Relaxed point defects in RhTi31Sc8N40 (P4/m)

Each is one defect in a periodic cell, named by the atoms that it adds and removes. Nearby atoms may have rearranged, and its site needn't be the most stable one. Unless it was free, the lattice is the bulk crystal's, which may come from another functional.

One N vacancy (N79Rh2Sc16Ti62), relaxed in r2SCAN:
159
Lattice="0 13.5376 0 -13.5376 -13.5376 0 13.5376 13.5376 8.5834" pbc="T T T"
N -12.857 -11.514 0.016
Ti -12.19 -9.418 0.005
Ti -6.769 -6.769 0.007
N -8.765 -6.101 0.001
Sc -10.847 -5.429 0
N -6.101 -4.773 0.001
Sc -5.429 -2.69 0
Ti -9.418 -1.347 0.005
N -11.514 -0.68 0.016
N -2.024 0.68 0.016
Ti -4.12 1.347 0.005
Sc -8.109 2.69 0
N -7.436 4.773 0.001
Sc -2.69 5.429 0
N -4.773 6.101 0.001
Ti -1.347 9.418 0.005
N -0.68 11.514 0.016
Rh 0 0 0.222
N -9.473 -8.082 2.146
N -6.769 -6.769 2.146
Ti -8.762 -6.102 2.146
Ti -6.102 -4.776 2.146
N -8.082 -4.065 2.146
Sc -3.383 -3.374 2.146
N -5.468 -2.701 2.146
Ti -7.474 -1.994 2.146
N -9.49 -1.322 2.146
N -2.673 -1.298 2.146
Ti -4.73 -0.651 2.146
N -6.769 0 2.146
Ti -8.808 0.651 2.146
Ti -2.097 0.698 2.146
N -4.048 1.322 2.146
Ti -6.063 1.994 2.146
Ti 0.698 2.097 2.146
N -8.069 2.701 2.146
N -1.298 2.673 2.146
Sc -3.374 3.383 2.146
N 1.322 4.048 2.146
N -5.456 4.065 2.146
Ti -0.651 4.73 2.146
Ti -7.435 4.776 2.146
N -2.701 5.468 2.146
Ti -4.776 6.102 2.146
Ti 1.994 6.063 2.146
N 0 6.769 2.146
Ti -1.994 7.474 2.146
N -4.065 8.082 2.146
N 2.701 8.069 2.146
Ti 0.651 8.808 2.146
N -1.322 9.49 2.146
Sc 3.374 10.155 2.146
N 1.298 10.865 2.146
Ti -0.698 11.441 2.146
Ti 2.097 12.84 2.146
N 2.673 14.836 2.146
Sc 3.383 16.911 2.146
Rh 0 0 4.07
Ti -6.769 -6.769 4.284
N -6.101 -4.773 4.291
Sc -5.429 -2.69 4.291
Ti -2.653 -1.308 4.298
N -4.711 -0.639 4.293
N -2.024 0.68 4.276
Ti -4.12 1.347 4.286
N -6.055 2.019 4.295
N 0.68 2.024 4.276
Ti -1.308 2.653 4.298
N -3.392 3.334 4.293
N 3.334 3.392 4.293
Ti -5.44 4.086 4.294
Ti 1.347 4.12 4.286
N -0.639 4.711 4.293
Sc -2.69 5.429 4.291
Ti 4.086 5.44 4.294
N -4.773 6.101 4.291
N 2.019 6.055 4.295
Ti 0 6.769 4.301
N 4.773 7.436 4.291
N -2.019 7.482 4.295
Ti -4.086 8.098 4.294
Sc 2.69 8.109 4.291
N 0.639 8.826 4.293
Ti -1.347 9.418 4.286
Ti 5.44 9.451 4.294
N -3.334 10.145 4.293
N 3.392 10.203 4.293
Ti 1.308 10.884 4.298
N -0.68 11.514 4.276
N 6.055 11.518 4.295
Ti 4.12 12.19 4.286
N 2.024 12.857 4.276
Ti 6.769 13.538 4.301
N 4.711 14.177 4.293
Ti 2.653 14.846 4.298
Sc 5.429 16.228 4.291
N 6.101 18.31 4.291
N -2.697 -1.304 6.438
N 0 0 6.438
Ti -1.972 0.663 6.438
Ti 0.663 1.972 6.438
N -1.304 2.697 6.438
Sc -3.377 3.366 6.438
Sc 3.366 3.377 6.438
N 1.313 4.05 6.438
Ti -0.644 4.723 6.438
N -2.699 5.46 6.438
N 4.06 5.454 6.438
Ti 2.008 6.079 6.438
N 0 6.769 6.438
N 6.769 6.769 6.438
Ti 4.784 7.435 6.438
Ti -2.008 7.459 6.438
N 2.699 8.078 6.438
Ti 0.644 8.814 6.438
Ti 7.435 8.754 6.438
N -1.313 9.487 6.438
N 5.454 9.478 6.438
Sc -3.366 10.161 6.438
Sc 3.377 10.171 6.438
N 1.304 10.84 6.438
N 8.078 10.838 6.438
Ti 6.079 11.53 6.438
Ti -0.663 11.565 6.438
N 4.05 12.225 6.438
Ti 1.972 12.875 6.438
Ti 8.814 12.893 6.438
N 6.769 13.538 6.438
Ti 4.723 14.182 6.438
N 2.697 14.842 6.438
N 9.487 14.851 6.438
Ti 7.459 15.545 6.438
N 5.46 16.237 6.438
N 8.083 17.597 6.438
Ti 6.102 18.322 6.438
Ti 8.754 19.64 6.438
N 9.478 21.621 6.438
N 3.334 3.392 8.582
Ti 4.086 5.44 8.581
N 2.019 6.055 8.58
Ti 0 6.769 8.574
N 0.639 8.826 8.583
Ti 5.44 9.451 8.581
N 3.392 10.203 8.582
Ti 1.308 10.884 8.577
N 6.055 11.518 8.58
Ti 10.884 12.229 8.577
N 8.826 12.898 8.583
Ti 6.769 13.538 8.574
N 4.711 14.177 8.583
Ti 2.653 14.846 8.577
N 7.482 15.557 8.58
Ti 12.229 16.191 8.577
N 10.145 16.872 8.582
Ti 8.098 17.624 8.581
N 12.898 18.249 8.583
N 11.518 21.02 8.58
Ti 9.451 21.636 8.581
N 10.203 23.683 8.582
